Relaxed structures from a DFT study of the etch step (*Ge)GeF3 + HF(g) + H2O(g) → *GeH + GeF4(g) + H2O(g) (HF breaking the last Ge-Ge back bond, with H2O as the proton's relay; once the site has reacted with 2 HF) on Si0.5Ge0.5(100)-(2×1), with one H on each dimer atom

They can include metastable forms and reference structures, such as a clean host or a free molecule. Learned potentials proposed many of the starting structures, and made any amorphous part.

A slab (Ge27H26Si28), relaxed in r2SCAN+rVV10 with the first 32 atoms held:
81
Lattice="11.0667 0 0 0 11.0667 0 0 0 27.5" pbc="T T F"
H 3.598 0.842 6.015
H 9.121 0.841 6.005
H 4.704 1.916 6.021
H 10.257 1.954 6.036
H 0.807 3.582 6.037
H 6.372 3.599 6.017
H 1.93 4.685 6.029
H 7.483 4.721 6.046
H 9.133 6.326 6.044
H 3.584 6.371 6
H 4.724 7.489 6.036
H 10.237 7.505 6.044
H 0.831 9.102 6.049
H 6.342 9.119 6.042
H 1.928 10.234 6.017
H 7.467 10.225 6.018
Ge 2.767 0 6.959
Ge 8.3 0 6.959
Si 0 2.767 6.959
Ge 5.533 2.767 6.959
Ge 2.767 5.533 6.959
Si 8.3 5.533 6.959
Si 0 8.3 6.959
Si 5.533 8.3 6.959
Si 1.383 1.383 8.343
Ge 6.917 1.383 8.343
Si 4.15 4.15 8.343
Ge 9.683 4.15 8.343
Si 1.383 6.917 8.343
Si 6.917 6.917 8.343
Ge 4.15 9.683 8.343
Ge 9.683 9.683 8.343
Si 2.744 2.8 9.675
Si 0.037 5.517 9.703
Ge 5.532 5.533 9.724
Ge 2.754 8.278 9.738
Si 8.263 8.288 9.689
Si 5.545 11.061 9.715
Ge 11.058 0.051 9.757
Ge 8.333 2.74 9.787
Ge 4.147 1.409 11.025
Ge 9.643 6.878 11.021
Si 1.392 9.706 11.041
Si 1.375 4.128 11.098
Si 6.936 4.162 11.063
Ge 6.907 9.667 11.136
Si 9.711 1.403 11.233
Ge 4.161 6.919 11.22
Si 2.765 11.06 12.344
Ge 5.576 2.81 12.433
Si 8.246 5.511 12.414
Ge 11.052 8.327 12.35
Si 0.066 2.776 12.546
Ge 2.711 5.484 12.592
Si 5.54 8.329 12.613
Ge 8.331 11.035 12.612
Si 1.456 1.29 13.804
Ge 9.724 4.262 13.837
Si 6.963 6.877 13.848
Si 4.053 9.759 13.818
Ge 6.788 1.33 13.935
Ge 1.29 6.996 13.909
Si 9.78 9.608 13.895
Ge 4.193 4.098 13.957
H 8.896 3.397 14.794
H 7.58 2.166 14.948
Si 4.94 0.415 15.109
Ge 3.241 2.175 15.143
Si 10.546 6.083 15.132
Ge 8.8 7.795 15.116
Ge 2.25 8.875 15.109
Si 0.502 10.598 15.054
Si 5.627 5.524 15.233
H 6.499 4.685 16.105
H 4.802 6.397 16.118
H 0.158 11.01 16.447
H 5.299 0.002 16.497
H 10.889 5.683 16.527
H 8.389 8.175 16.547
H 2.803 2.504 16.579
H 2.655 8.537 16.553
